Relaxed structures: Pm-3m ThRh3(100) on Pnma SrNbO3(010)

2 cells of ThRh3(100) on 1 of SrNbO3(010), with [01-1] along [100]; the film is strained by −1.8% and −2.0% in the plane and +1.9% along its normal. The learned potential PET-MAD placed the film on the substrate, for up to three pairs of terminations. DFT then relaxed up to 6 Å on each side of the interface, with the rest of the substrate held and the rest of the film rigid, and the same atoms of each slab alone.

The interface (6 Nb, 18 O, 18 Rh, 6 Sr and 6 Th atoms), relaxed in r2SCAN+rVV10:
54
Lattice="5.6759 0 0 0 5.6838 0 0 0 35.84" pbc="T T F"
O 0.062 0.276 6.732
O 2.923 2.554 6.732
Sr 2.696 0.089 6.891
Sr 5.523 2.749 6.893
O 1.268 4.12 8.565
O 4.104 4.405 8.57
Nb 2.821 2.851 8.717
Nb 5.66 5.675 8.717
O 1.55 1.28 8.907
O 4.391 1.563 8.916
O 2.805 3.05 10.735
O 5.65 5.47 10.736
Sr 2.918 0.006 10.79
Sr 0.081 2.835 10.793
O 1.527 1.313 12.554
O 4.365 1.525 12.552
Nb 2.846 2.848 12.776
O 1.309 4.149 12.836
O 4.147 4.373 12.832
Nb 0.009 5.674 12.776
O 0.006 0.183 14.691
O 2.846 2.655 14.691
Sr 2.841 0.032 14.915
Sr 0.003 2.806 14.915
O 4.239 4.234 16.4
O 1.402 4.287 16.4
O 1.443 1.443 16.62
O 4.282 1.396 16.621
Nb 2.848 2.865 16.926
Nb 0.009 5.656 16.926
Rh 1.323 1.293 18.791
Rh 4.161 1.544 18.79
Rh 1.585 4.128 18.754
Rh 4.422 4.394 18.753
Rh 0.013 0.019 20.926
Rh 2.853 2.82 20.925
Th 0.017 2.859 20.859
Th 2.855 5.664 20.86
Rh 1.422 1.414 22.951
Rh 4.26 1.426 22.952
Rh 1.432 4.258 22.958
Rh 4.27 4.264 22.96
Th 0.005 2.841 25.036
Rh 2.841 2.841 25.018
Rh 0.003 5.682 25.018
Th 2.843 5.683 25.036
Rh 1.418 1.414 27.118
Rh 4.263 1.417 27.121
Rh 1.425 4.259 27.121
Rh 4.256 4.256 27.118
Rh 2.843 2.836 29.028
Rh 0.005 5.678 29.028
Th 0.006 2.84 29.232
Th 2.844 5.682 29.232

The strained slab of Pm-3m ThRh3(100) alone (18 Rh and 6 Th atoms), relaxed in r2SCAN+rVV10:
24
Lattice="5.6759 0 0 0 5.6838 0 0 0 24" pbc="T T F"
Rh 1.415 1.422 6.83
Rh 4.255 1.423 6.83
Rh 1.417 4.265 6.83
Rh 4.253 4.264 6.83
Th 2.836 0.003 8.77
Th 5.674 2.845 8.77
Rh 5.673 0.002 8.856
Rh 2.835 2.844 8.856
Rh 1.415 1.423 10.873
Rh 4.254 1.423 10.873
Rh 1.416 4.265 10.873
Rh 4.254 4.264 10.873
Rh 5.672 0.003 12.938
Rh 2.834 2.845 12.938
Th 2.837 0.003 12.956
Th 5.675 2.845 12.956
Rh 1.412 1.418 15.038
Rh 4.256 1.422 15.04
Rh 1.418 4.263 15.04
Rh 4.25 4.26 15.038
Rh 2.837 2.84 16.947
Rh 5.675 5.682 16.947
Th 2.837 0.002 17.151
Th 5.675 2.844 17.151

The interface (6 Nb, 18 O, 18 Rh, 6 Sr and 6 Th atoms), relaxed in r2SCAN+rVV10:
54
Lattice="5.6759 0 0 0 5.6838 0 0 0 35.84" pbc="T T F"
O 0.062 0.276 6.618
O 2.923 2.554 6.618
Sr 2.696 0.089 6.777
Sr 5.523 2.749 6.779
O 1.268 4.12 8.451
O 4.104 4.405 8.456
Nb 2.821 2.851 8.603
Nb 5.66 5.675 8.603
O 1.55 1.28 8.794
O 4.391 1.563 8.803
O 2.805 3.05 10.621
O 5.65 5.47 10.622
Sr 2.918 0.006 10.676
Sr 0.081 2.835 10.679
O 1.549 1.293 12.5
O 4.387 1.547 12.499
Nb 2.846 2.852 12.65
O 4.13 4.392 12.749
Nb 0.009 5.671 12.65
O 1.292 4.131 12.751
O 0 0.164 14.648
O 2.836 2.678 14.648
Sr 2.843 0.034 14.679
Sr 0.004 2.807 14.68
O 4.525 3.99 16.585
O 1.686 4.536 16.585
O 3.965 1.135 16.696
O 1.128 1.708 16.697
Nb 2.827 2.848 16.809
Nb 5.665 5.681 16.809
Th 2.832 0.017 18.814
Th 5.67 2.83 18.814
Rh 2.833 2.861 19.295
Rh 5.67 5.67 19.295
Rh 1.415 1.423 21.075
Rh 4.252 1.424 21.075
Rh 1.412 4.264 21.087
Rh 4.25 4.267 21.088
Th 2.833 0.004 23.157
Rh 5.672 0.006 23.19
Rh 2.833 2.842 23.19
Th 5.672 2.845 23.157
Rh 1.412 1.423 25.247
Rh 4.254 1.425 25.248
Rh 1.416 4.267 25.248
Rh 4.25 4.265 25.247
Th 2.836 0.008 27.341
Rh 5.671 0.006 27.303
Rh 2.833 2.848 27.303
Th 5.674 2.85 27.341
Rh 1.411 1.421 29.278
Rh 4.258 1.423 29.277
Rh 1.42 4.265 29.277
Rh 4.249 4.263 29.278

The strained slab of Pm-3m ThRh3(100) alone (18 Rh and 6 Th atoms), relaxed in r2SCAN+rVV10:
24
Lattice="5.6759 0 0 0 5.6838 0 0 0 24" pbc="T T F"
Th 2.845 0.004 6.837
Th 0.007 2.846 6.837
Rh 0.007 0.003 7.044
Rh 2.845 2.845 7.044
Rh 1.426 1.425 8.949
Rh 4.264 1.424 8.949
Rh 1.426 4.266 8.949
Rh 4.264 4.267 8.949
Th 2.843 0.003 11.029
Th 0.005 2.845 11.029
Rh 0.006 0.003 11.065
Rh 2.844 2.845 11.065
Rh 1.422 1.423 13.116
Rh 4.264 1.425 13.117
Rh 1.426 4.267 13.117
Rh 4.26 4.265 13.116
Rh 0.005 0.007 15.173
Th 2.847 0.008 15.21
Rh 2.843 2.848 15.173
Th 0.009 2.85 15.21
Rh 1.421 1.421 17.148
Rh 4.269 1.423 17.147
Rh 1.431 4.265 17.147
Rh 4.259 4.263 17.148
